Relaxed crystal structures

TlScSe2 (R-3m), relaxed in r2SCAN+rVV10:
{"group": "R-3m", "cell": {"a": 3.931, "c": 22.995}, "sites": [["Tl", "3a", 0, 0, 0], ["Sc", "3b", 0, 0, 0.5], ["Se", "6c", 0, 0, 0.232]]}

TlScSe2 (P63/mmc), relaxed in r2SCAN+rVV10:
{"group": "P6_3/mmc", "cell": {"a": 3.918, "c": 15.387}, "sites": [["Tl", "2d", "1/3", "2/3", 0.75], ["Sc", "2a", 0, 0, 0], ["Se", "4f", "1/3", "2/3", 0.098]]}

ScSiSe3 (R-3), relaxed in r2SCAN+rVV10:
{"group": "R-3", "cell": {"a": 6.492, "c": 19.977}, "sites": [["Sc", "6c", 0, 0, 0.3336], ["Si", "6c", 0, 0, 0.0563], ["Se", "18f", 0.3404, 0.0004, 0.0857]]}

CuScSe2 (P-3m1), relaxed in r2SCAN+rVV10:
{"group": "P-3m1", "cell": {"a": 3.898, "c": 12.745}, "sites": [["Sc", "2c", 0, 0, 0.2732], ["Se", "2d", "1/3", "2/3", 0.1358], ["Se", "2d", "1/3", "2/3", 0.6236], ["Cu", "2d", "1/3", "2/3", 0.9435]]}

Cu5Sc3Se7 (P3), relaxed in r2SCAN+rVV10:
{"group": "P3", "cell": {"a": 10.321, "c": 6.336}, "sites": [["Sc", "3d", 0.2824, 0.8576, 0], ["Sc", "3d", 0.7169, 0.1454, -0.0095], ["Se", "3d", 0.1863, 0.2315, 0.2327], ["Se", "3d", 0.6152, 0.5205, 0.2496], ["Se", "1b", "1/3", "2/3", 0.2527], ["Se", "3d", 0.8031, 0.7551, 0.7604], ["Se", "3d", 0.3825, 0.4797, 0.7642], ["Se", "1c", "2/3", "1/3", 0.7639], ["Cu", "3d", 0.804, 0.7572, 0.3835], ["Cu", "3d", 0.3698, 0.4647, 0.3817], ["Cu", "1c", "2/3", "1/3", 0.3887], ["Cu", "3d", 0.1909, 0.2373, 0.6255]]}

Cu9Sc5Se12 (P31m), relaxed in r2SCAN+rVV10:
{"group": "P31m", "cell": {"a": 6.77, "c": 12.701}, "sites": [["Sc", "2b", "1/3", "2/3", 0], ["Se", "3c", 0.3261, 0, 0.1271], ["Cu", "3c", 0.6535, 0, 0.1986], ["Cu", "3c", 0.3348, 0, 0.3163], ["Se", "3c", 0.6686, 0, 0.3978], ["Sc", "1a", 0, 0, 0.529], ["Sc", "2b", "1/3", "2/3", 0.5279], ["Se", "3c", 0.3339, 0, 0.6367], ["Cu", "3c", 0.3449, 0, 0.8267], ["Se", "3c", 0.6717, 0, 0.8889]]}

Cu9Sc5Se12 (Cm), relaxed in r2SCAN+rVV10:
{"group": "Cm", "cell": {"a": 6.759, "b": 11.693, "c": 12.702, "beta": 90}, "sites": [["Sc", "4b", 0, 0.3335, 0], ["Sc", "2a", 0.0058, 0, 0.5095], ["Sc", "4b", 0.0108, 0.333, 0.5092], ["Se", "2a", 0.344, 0, 0.1268], ["Se", "4b", 0.8489, 0.1616, 0.1192], ["Se", "2a", 0.6718, 0, 0.3871], ["Se", "4b", 0.6778, 0.3364, 0.3855], ["Se", "2a", 0.3386, 0, 0.626], ["Se", "4b", 0.8441, 0.1685, 0.6252], ["Se", "2a", 0.6885, 0, 0.8893], ["Se", "4b", 0.6755, 0.335, 0.8809], ["Cu", "2a", 0.6672, 0, 0.1942], ["Cu", "4b", 0.6886, 0.3276, 0.1895], ["Cu", "4b", 0.8437, 0.1674, 0.3094], ["Cu", "2a", 0.6761, 0, 0.6985], ["Cu", "2a", 0.3586, 0, 0.819], ["Cu", "4b", 0.8419, 0.1734, 0.8168]]}

Cu9Sc5Se12 (P2), relaxed in r2SCAN+rVV10:
{"group": "P2", "cell": {"a": 6.736, "b": 23.401, "c": 6.356, "beta": 89.82}, "sites": [["Sc", "1a", 0, 0, 0], ["Sc", "1a", 0, 0.1658, 0], ["Sc", "1c", 0.5, 0.2492, 0], ["Sc", "1c", 0.5, 0.4176, 0], ["Sc", "1a", 0, 0.5058, 0], ["Sc", "1c", 0.5, 0.59, 0], ["Sc", "1a", 0, 0.6718, 0], ["Sc", "1c", 0.5, 0.7541, 0], ["Sc", "1a", 0, 0.8368, 0], ["Sc", "1c", 0.5, 0.9203, 0], ["Se", "2e", 0.3256, -0.0018, 0.2423], ["Se", "2e", 0.8228, 0.0843, 0.2331], ["Se", "2e", 0.3371, 0.1654, 0.2345], ["Se", "2e", 0.8381, 0.2542, 0.2313], ["Se", "2e", 0.324, 0.3356, 0.233], ["Se", "2e", 0.8387, 0.418, 0.229], ["Se", "2e", 0.3327, 0.5047, 0.2398], ["Se", "2e", 0.8361, 0.5866, 0.2461], ["Se", "2e", 0.3266, 0.6692, 0.2406], ["Se", "2e", 0.8376, 0.7519, 0.2468], ["Se", "2e", 0.3278, 0.8344, 0.2392], ["Se", "2e", 0.8386, 0.9168, 0.2462], ["Cu", "2e", 0.6621, -0.0021, 0.3787], ["Cu", "2e", 0.1528, 0.0814, 0.3765], ["Cu", "2e", 0.6753, 0.1714, 0.3775], ["Cu", "2e", 0.1746, 0.2476, 0.3812], ["Cu", "2e", 0.6531, 0.3352, 0.3784], ["Cu", "2e", 0.1719, 0.4199, 0.3886], ["Cu", "2e", 0.6766, 0.5008, 0.3731], ["Cu", "2e", 0.6632, 0.6696, 0.3779], ["Cu", "2e", 0.6632, 0.8347, 0.3797]]}

Cu9Sc5Se12 (Pm), relaxed in r2SCAN+rVV10:
{"group": "Pm", "cell": {"a": 20.136, "b": 3.916, "c": 6.38, "beta": 89.9}, "sites": [["Sc", "1a", 0, 0, 0], ["Sc", "1b", 0.1677, 0.5, 0.0305], ["Sc", "1a", 0.3425, 0, -0.0027], ["Sc", "1b", 0.4985, 0.5, 0.4971], ["Sc", "1a", 0.6757, 0, 0.5126], ["Se", "1a", 0.1173, 0, 0.2759], ["Se", "1b", 0.2854, 0.5, 0.2504], ["Se", "1a", 0.4432, 0, 0.2807], ["Se", "1b", 0.6126, 0.5, 0.2694], ["Se", "1a", 0.7821, 0, 0.2823], ["Se", "1b", 0.9484, 0.5, 0.2437], ["Se", "1b", 0.0642, 0.5, 0.7783], ["Se", "1a", 0.2256, 0, 0.7835], ["Se", "1b", 0.3962, 0.5, 0.78], ["Se", "1a", 0.5556, 0, 0.7429], ["Se", "1b", 0.7267, 0.5, 0.7464], ["Se", "1a", 0.8933, 0, 0.7782], ["Cu", "1b", 0.0554, 0.5, 0.4007], ["Cu", "1b", 0.2879, 0.5, 0.6339], ["Cu", "1a", 0.2305, 0, 0.403], ["Cu", "1b", 0.9469, 0.5, 0.638], ["Cu", "1a", 0.8961, 0, 0.4027], ["Cu", "1b", 0.6162, 0.5, 0.885], ["Cu", "1a", 0.5498, 0, 0.1221], ["Cu", "1a", 0.7808, 0, 0.906], ["Cu", "1b", 0.7326, 0.5, 0.1366]]}
